Relaxed structures from a DFT study of an O vacancy in a stack of monoclinic ZrO2(010) between TiN(001) electrodes

They can include metastable forms and reference structures, such as a clean host or a free molecule. Learned potentials proposed many of the starting structures, and made any amorphous part.

A periodic cell (N60O111Ti60Zr56, net moment 0.4 μB), relaxed in HSE06:
287
Lattice="10.6607 0 0 3.6445 10.1684 0 0.1102 0.0105 29.9772" pbc="T T T"
Ti 5.572 2.364 0.048
Ti 1.377 3.222 0.032
N 8.215 6.062 0.025
Ti 3.169 0.59 0.125
Ti 9.596 1.446 0.059
N 7.587 1.86 0.093
Ti 7.898 3.979 0.138
N 5.862 4.388 0.058
Ti 3.797 4.814 0.075
N 12.345 5.206 0.071
Ti 10.254 5.672 0.053
Ti 6.173 6.448 0.074
Ti 12.616 7.219 0.12
N 10.6 7.751 0.084
Ti 8.551 8.087 0.104
N 6.455 8.614 0.092
Ti 4.484 8.906 0.068
Ti 10.846 9.932 0.118
Ti 9.984 3.492 2.045
Ti 5.222 0.144 2.112
N 3.137 0.569 2.113
Ti 1.057 0.967 2.098
N 9.656 1.409 2.112
N 5.518 2.27 2.116
Ti 3.44 2.703 2.13
N 1.385 3.094 2.095
N 7.919 3.955 2.128
N 3.763 4.803 2.123
N 10.286 5.636 2.128
N 6.155 6.488 2.123
N 12.673 7.339 2.138
N 8.54 8.191 2.137
N 4.392 9.029 2.099
Ti 12.966 9.492 2.05
Ti 7.598 1.839 2.179
Ti 5.839 4.369 2.162
Ti 12.346 5.216 2.153
Ti 8.219 6.085 2.183
Ti 4.091 6.913 2.159
Ti 10.61 7.746 2.161
Ti 6.473 8.61 2.153
N 10.921 9.878 2.16
N 5.204 0.145 4.215
Ti 3.121 0.577 4.173
N 1.07 0.985 4.194
Ti 9.678 1.406 4.204
N 7.594 1.835 4.236
Ti 5.517 2.274 4.229
N 3.45 2.685 4.203
Ti 1.364 3.111 4.236
N 9.98 3.523 4.231
Ti 7.937 3.939 4.233
N 5.841 4.373 4.238
Ti 3.756 4.791 4.218
N 12.36 5.218 4.244
N 8.225 6.065 4.242
Ti 6.152 6.475 4.229
N 4.087 6.912 4.218
Ti 12.663 7.348 4.21
Ti 8.554 8.187 4.224
N 6.469 8.614 4.221
Ti 4.364 9.052 4.221
N 12.991 9.459 4.227
Ti 10.304 5.617 4.255
N 10.606 7.761 4.256
Ti 10.96 9.88 4.255
Ti 5.202 0.146 6.289
N 3.134 0.56 6.314
Ti 1.065 0.997 6.281
N 9.661 1.405 6.33
Ti 7.581 1.803 6.299
N 5.527 2.252 6.343
Ti 3.466 2.651 6.27
N 1.388 3.104 6.324
N 7.909 3.94 6.312
Ti 5.853 4.393 6.348
N 3.78 4.798 6.297
N 10.296 5.645 6.33
Ti 8.241 6.067 6.294
N 6.16 6.503 6.306
Ti 4.083 6.937 6.261
N 12.676 7.343 6.322
N 8.536 8.19 6.327
Ti 6.485 8.605 6.31
N 4.402 9.046 6.311
N 10.916 9.878 6.33
Ti 9.967 3.54 6.427
Ti 12.376 5.24 6.371
Ti 10.589 7.761 6.374
Ti 12.985 9.441 6.408
Ti 3.822 4.811 8.326
N 4.095 6.936 8.338
N 5.194 0.14 8.383
Ti 3.158 0.587 8.427
N 1.063 1.017 8.371
Ti 9.651 1.412 8.375
N 7.576 1.799 8.449
Ti 5.477 2.2 8.404
N 3.461 2.672 8.362
Ti 1.475 3.02 8.35
Ti 7.881 3.901 8.355
Ti 10.224 5.622 8.37
N 8.243 6.049 8.366
Ti 6.158 6.529 8.353
Ti 12.786 7.37 8.373
Ti 8.452 8.231 8.365
Ti 4.476 9.038 8.351
Ti 10.857 9.946 8.354
N 5.853 4.375 8.456
N 12.393 5.239 8.494
N 10.585 7.762 8.5
N 6.468 8.621 8.504
N 9.977 3.515 8.568
N 13.024 9.473 8.551
O 2.968 0.479 10.391
O 3.877 4.8 10.386
O 6.205 6.531 10.39
O 4.459 9.044 10.439
O 1.385 3.212 10.46
O 7.847 3.712 10.534
O 8.424 8.198 10.541
O 11.012 9.759 10.454
O 9.466 1.44 10.63
O 5.623 2.381 10.591
Zr 5.873 4.549 10.644
O 12.584 7.43 10.607
Zr 10.335 7.739 10.649
Zr 9.848 3.574 10.739
Zr 2.02 5.321 10.681
O 10.475 5.589 10.659
Zr 13.213 9.461 10.756
Zr 6.415 8.496 10.963
Zr 7.23 1.503 11.278
Zr 1.818 1.509 11.603
O 10.829 2.994 12.627
O 0.566 0.362 12.728
O 5.541 4.731 12.716
O 6.812 9.83 12.741
O 12.316 9.981 12.694
O 6.051 0.538 12.802
O 2.492 5.316 12.759
O 5.383 7.588 12.754
O 10.564 7.666 12.763
O 8.367 5.227 12.907
O 8.027 2.473 12.985
O 2.835 2.391 13.075
Zr 9.758 1.438 13.674
Zr 4.21 6.101 13.683
Zr 4.434 1.202 13.802
Zr 7.02 4.149 14.036
Zr 9.514 6.362 13.971
Zr 10.873 9.336 14.059
Zr 1.55 3.828 14.166
Zr 5.526 9.091 14.17
O 5.042 2.88 14.736
O 3.848 7.89 14.763
O 9.14 8.141 14.801
O 10.526 2.794 15.145
O 10.877 5.343 15.103
O 8.693 0.37 15.228
O 2.881 5.142 15.222
O 5.526 5.388 15.208
O 3.365 0.302 15.282
O 0.723 0.209 15.352
O 6.022 0.334 15.389
O 8.18 5.412 15.406
O 11.856 8.023 15.536
O 7.619 2.941 15.633
O 6.555 8.009 15.632
Zr 4.103 3.858 16.249
Zr 13.599 9.069 16.232
Zr 9.325 3.885 16.4
Zr 8.274 9.119 16.373
Zr 2 1.193 16.772
Zr 7.37 1.215 16.796
Zr 6.626 6.289 16.779
Zr 11.962 6.321 16.752
O 3.773 2.214 17.402
O 2.968 7.369 17.41
O 8.297 7.397 17.488
O 9.075 2.27 17.588
O 5.168 4.907 17.796
O 10.501 4.947 17.757
O 4.222 9.961 17.848
O 2.48 4.926 17.91
O 6.889 10.003 17.925
O 9.565 9.99 17.884
O 12.23 9.989 17.906
O 7.837 4.907 17.958
O 1.088 2.312 18.17
O 6.394 2.32 18.195
O 10.97 7.37 18.217
O 5.624 7.344 18.253
Zr 3.905 6.252 18.89
Zr 9.252 6.282 18.932
Zr 4.72 1.209 18.962
Zr 10.069 1.153 18.97
Zr 6.524 4.019 19.381
Zr 11.874 4.01 19.359
Zr 5.656 9.071 19.368
Zr 10.978 9.105 19.394
O 4.773 2.947 20.044
O 10.146 2.909 20.07
O 3.923 7.983 20.067
O 9.27 8.001 20.113
O 2.625 5.407 20.434
O 10.631 5.387 20.42
O 0.828 0.286 20.474
O 3.483 0.289 20.491
O 6.141 0.312 20.511
O 8.807 0.277 20.516
O 5.291 5.39 20.49
O 7.965 5.401 20.451
O 2.151 2.909 20.786
O 7.429 2.908 20.836
O 6.616 8.024 20.861
O 11.898 8.011 20.86
Zr 3.836 4.011 21.511
Zr 9.172 3.956 21.489
Zr 13.67 9.01 21.504
Zr 8.334 9.056 21.559
Zr 2.093 1.186 21.988
Zr 6.565 6.3 21.992
Zr 11.856 6.272 21.977
Zr 7.382 1.253 22.087
O 3.778 2.334 22.664
O 9.094 2.293 22.695
O 2.818 7.399 22.73
O 8.23 7.389 22.811
O 10.453 4.845 22.914
O 4.196 9.967 22.973
O 9.513 10.085 23.008
O 2.45 4.868 23.071
O 5.116 4.881 23.052
O 7.751 4.878 23.079
O 1.023 2.3 23.31
O 5.438 7.384 23.301
O 10.831 7.325 23.44
O 6.853 10.145 23.358
O 6.417 2.372 23.516
O 12.103 10.168 23.538
Zr 9.239 6.002 24.109
Zr 3.813 6.245 24.148
Zr 10.153 1.228 24.155
Zr 4.748 1.407 24.219
Zr 12.018 3.863 24.612
Zr 5.477 8.995 24.563
Zr 10.608 9.044 24.559
Zr 6.334 4.236 24.674
O 2.693 2.75 25.529
O 10.235 2.663 25.533
O 10.601 5.038 25.54
O 4.036 7.795 25.509
O 5.643 0.093 25.616
O 0.844 0.314 25.593
O 5.166 2.862 25.613
O 7.871 5.317 25.625
O 5.118 5.522 25.613
O 2.34 5.715 25.571
O 9.617 7.414 25.652
O 6.878 8.365 25.782
O 11.936 8.663 25.995
Zr 11.476 6.649 26.549
Zr 7.767 7.055 26.864
Zr 3.76 2.985 27.312
Zr 4.283 6.738 27.316
Zr 10.191 3.615 27.443
Zr 1.288 0.809 27.63
Zr 5.403 0.174 27.748
O 3.32 0.847 27.708
Zr 12.863 9.434 27.832
O 9.904 1.301 27.862
O 1.484 2.955 27.9
O 12.914 7.285 27.944
O 4.36 9.003 27.95
O 5.515 2.206 28.036
O 3.841 4.854 27.97
O 10.412 5.609 27.954
O 6.177 6.596 27.976
O 10.99 10.04 28.045
O 8.66 8.335 28.058
N 10.077 3.537 29.839
N 1.203 0.932 29.886
N 4.199 6.911 29.944
N 13.063 9.45 29.941
N 5.288 0.169 29.973
N 3.553 2.724 29.952
